Relaxed structures: F-43m GaP(110) on Pnma NdGaO3(001)

2 cells of GaP(110) on 1 of NdGaO3(001), with [001] along [100]; the film is strained by +1.2% and +0.3% in the plane and −0.4% along its normal. The learned potential PET-MAD placed the film on the substrate, for up to three pairs of terminations. DFT then relaxed up to 6 Å on each side of the interface, with the rest of the substrate held and the rest of the film rigid, and the same atoms of each slab alone.

The interface (34 Ga, 14 Nd, 42 O and 20 P atoms), relaxed in r2SCAN+rVV10:
110
Lattice="5.5025 0 0 0 7.7085 0 0 0 51.2" pbc="T T F"
O 1.823 0.044 6.842
O 1.821 3.811 6.842
O 5.271 5.782 7.448
Nd 2.832 1.931 7.776
Ga 0.217 3.917 7.842
Nd 2.754 5.785 7.758
Ga 0.218 7.65 7.841
O 5.381 1.927 7.882
O 4.04 4.003 8.993
O 4.041 7.559 8.995
O 1.213 4.1 9.464
O 1.214 7.458 9.463
O 2.672 1.927 10.195
Nd 0.121 1.928 10.511
Nd 5.337 5.782 10.519
Ga 2.776 0.013 10.586
Ga 2.776 3.843 10.587
O 2.856 5.782 10.908
O 4.34 0.293 11.757
O 4.34 3.561 11.758
O 1.591 0.33 12.177
O 1.591 3.524 12.177
O 0.095 5.781 12.889
Ga 0 0 13.323
Nd 2.995 1.927 13.267
Ga 0 3.854 13.323
Nd 2.507 5.781 13.379
O 5.408 1.927 13.756
O 3.911 4.184 14.468
O 3.911 7.379 14.468
O 1.16 4.184 14.889
O 1.16 7.379 14.889
O 2.657 1.927 15.601
Ga 2.751 0 16.034
Ga 2.751 3.854 16.034
Nd 5.259 5.781 15.978
Nd 0.244 1.927 16.09
O 2.846 5.781 16.468
O 4.343 0.33 17.18
O 4.343 3.524 17.18
O 1.591 0.33 17.6
O 1.591 3.524 17.6
O 0.095 5.781 18.312
Ga 0 0 18.746
Nd 2.995 1.927 18.689
Ga 0 3.854 18.746
Nd 2.507 5.781 18.802
O 5.408 1.927 19.179
O 3.897 4.17 19.835
O 3.897 7.392 19.835
O 1.186 4.131 20.328
O 1.186 7.432 20.328
O 2.669 1.927 21.101
Nd 5.256 5.781 21.317
Nd 0.272 1.927 21.528
Ga 2.782 3.86 21.469
Ga 2.782 7.702 21.469
O 2.826 5.781 21.836
O 4.463 0.141 22.418
O 4.463 3.713 22.418
O 1.81 0.24 23.253
O 1.81 3.612 23.253
O 0.235 5.781 23.697
Ga 0.034 3.858 23.98
Ga 0.034 7.704 23.98
O 5.386 1.926 24.067
Nd 2.808 5.78 24.23
Nd 3.045 1.926 24.445
O 4.146 4.007 25.291
O 4.146 7.553 25.291
P 1.074 1.923 26.772
P 1.112 5.777 26.755
Ga 5.206 3.888 26.951
Ga 5.206 7.667 26.951
Ga 2.351 1.922 28.741
Ga 2.38 5.776 28.737
P 3.741 3.845 28.77
P 3.741 7.707 28.77
P 1.006 1.922 30.678
Ga 5.141 3.849 30.678
P 1.008 5.776 30.664
Ga 5.141 7.703 30.678
Ga 2.386 1.922 32.587
P 3.756 3.849 32.587
Ga 2.386 5.776 32.587
P 3.756 7.704 32.587
P 1.005 1.922 34.501
Ga 5.138 3.849 34.501
P 1.005 5.777 34.501
Ga 5.138 7.703 34.501
Ga 2.386 1.922 36.415
P 3.756 3.849 36.415
Ga 2.386 5.776 36.415
P 3.756 7.704 36.415
P 1.005 1.922 38.33
Ga 5.138 3.849 38.33
P 1.005 5.777 38.33
Ga 5.138 7.703 38.33
Ga 2.4 1.922 40.22
Ga 2.4 5.776 40.22
P 3.779 3.849 40.255
P 3.779 7.703 40.255
P 1.004 1.92 42.144
P 1.004 5.774 42.144
Ga 5.139 3.847 42.222
Ga 5.139 7.701 42.222
Ga 2.769 1.917 43.659
Ga 2.769 5.771 43.659
P 3.908 3.843 44.254
P 3.908 7.698 44.254

The strained slab of F-43m GaP(110) alone (20 Ga and 20 P atoms), relaxed in r2SCAN+rVV10:
40
Lattice="5.5025 0 0 0 7.7085 0 0 0 30.72" pbc="T T F"
P 1.129 1.919 6.566
P 1.129 5.773 6.565
Ga 5.496 3.846 7.163
Ga 5.495 7.7 7.162
Ga 2.367 1.918 8.595
Ga 2.367 5.772 8.595
P 3.733 3.844 8.677
P 3.733 7.699 8.676
P 1.007 1.915 10.563
Ga 5.134 3.843 10.597
P 1.007 5.769 10.563
Ga 5.133 7.697 10.597
Ga 2.368 1.911 12.487
P 3.738 3.838 12.487
Ga 2.368 5.765 12.487
P 3.738 7.693 12.487
P 0.987 1.911 14.402
Ga 5.119 3.838 14.402
P 0.987 5.766 14.402
Ga 5.119 7.692 14.402
Ga 2.368 1.911 16.316
P 3.738 3.838 16.316
Ga 2.368 5.765 16.316
P 3.738 7.693 16.316
P 0.987 1.911 18.23
Ga 5.119 3.838 18.23
P 0.987 5.766 18.23
Ga 5.119 7.692 18.23
Ga 2.381 1.911 20.12
Ga 2.381 5.765 20.12
P 3.761 3.838 20.156
P 3.761 7.692 20.156
P 0.986 1.909 22.045
P 0.986 5.763 22.045
Ga 5.12 3.836 22.122
Ga 5.12 7.69 22.122
Ga 2.75 1.906 23.559
Ga 2.75 5.761 23.559
P 3.89 3.832 24.155
P 3.89 7.687 24.155

The interface (34 Ga, 14 Nd, 42 O and 20 P atoms), relaxed in r2SCAN+rVV10:
110
Lattice="5.5025 0 0 0 7.7085 0 0 0 51.2" pbc="T T F"
O 3.449 0.151 6.609
O 1.671 3.879 6.624
O 0.166 6.019 7.303
Ga 5.07 0.04 7.568
Nd 2.57 5.934 7.638
Nd 2.657 2.074 7.673
Ga 0.163 4.015 7.661
O 0.077 1.833 7.782
O 4.004 4.089 8.495
O 1.39 7.52 9.238
O 4.171 7.469 9.201
O 1.181 4.035 9.328
O 2.804 1.987 10.099
Nd 0.1 1.84 10.36
Nd 5.409 5.813 10.407
Ga 2.779 0.016 10.509
Ga 2.717 3.843 10.56
O 2.833 5.734 10.816
O 4.379 3.582 11.597
O 4.317 0.293 11.736
O 1.591 0.33 12.086
O 1.591 3.524 12.086
O 0.095 5.781 12.798
Ga 0 0 13.232
Nd 2.995 1.927 13.175
Ga 0 3.854 13.232
Nd 2.507 5.781 13.288
O 5.408 1.927 13.665
O 3.911 4.184 14.378
O 3.911 7.379 14.378
O 1.16 4.184 14.798
O 1.16 7.379 14.798
O 2.657 1.927 15.51
Ga 2.751 0 15.943
Ga 2.751 3.854 15.943
Nd 5.259 5.781 15.887
Nd 0.244 1.927 16
O 2.846 5.781 16.377
O 4.343 0.33 17.089
O 4.343 3.524 17.089
O 1.591 0.33 17.509
O 1.591 3.524 17.509
O 0.095 5.781 18.221
Nd 2.995 1.927 18.599
Ga 0 0 18.655
Ga 0 3.854 18.655
Nd 2.507 5.781 18.711
O 5.408 1.927 19.088
O 3.859 4.152 19.748
O 4.032 7.385 19.984
O 1.249 7.31 20.089
O 1.153 4.164 20.213
O 2.692 1.851 20.999
Nd 0.22 2.021 21.406
Ga 2.748 3.869 21.387
Nd 5.346 5.787 21.393
Ga 2.63 7.677 21.377
O 2.853 5.838 21.849
O 4.412 3.673 22.263
O 1.083 0.169 22.649
O 1.558 3.575 22.846
O 3.72 0.155 23.455
O 0.059 5.686 23.867
Ga 5.08 3.856 23.992
Ga 5.43 0.11 24.157
Nd 2.456 5.864 24.212
O 0.071 2.091 24.332
Nd 2.464 1.95 24.406
O 3.432 3.944 24.858
O 1.207 7.656 25.52
P 4.237 1.837 27.046
P 4.257 5.883 26.984
Ga 0.227 7.702 27.207
Ga 5.28 3.858 27.487
Ga 2.989 1.9 29.026
P 1.603 3.853 28.98
Ga 2.995 5.803 28.983
P 1.627 7.706 29.062
P 4.364 1.933 30.947
Ga 0.239 3.855 30.946
P 4.352 5.766 30.93
Ga 0.215 7.698 30.951
Ga 2.99 1.921 32.855
P 1.619 3.848 32.855
Ga 2.99 5.775 32.855
P 1.619 7.702 32.855
P 4.371 1.921 34.769
Ga 0.238 3.848 34.769
P 4.371 5.775 34.769
Ga 0.238 7.702 34.769
Ga 2.99 1.921 36.684
P 1.619 3.848 36.684
Ga 2.99 5.775 36.684
P 1.619 7.702 36.684
P 4.371 1.921 38.598
Ga 0.238 3.848 38.598
P 4.371 5.775 38.598
Ga 0.238 7.702 38.598
Ga 2.976 1.921 40.488
P 1.597 3.848 40.524
Ga 2.976 5.775 40.488
P 1.597 7.702 40.524
P 4.372 1.918 42.413
P 4.372 5.773 42.413
Ga 0.237 3.845 42.49
Ga 0.237 7.7 42.49
Ga 2.607 1.916 43.927
Ga 2.607 5.77 43.927
P 1.468 3.842 44.522
P 1.468 7.696 44.522
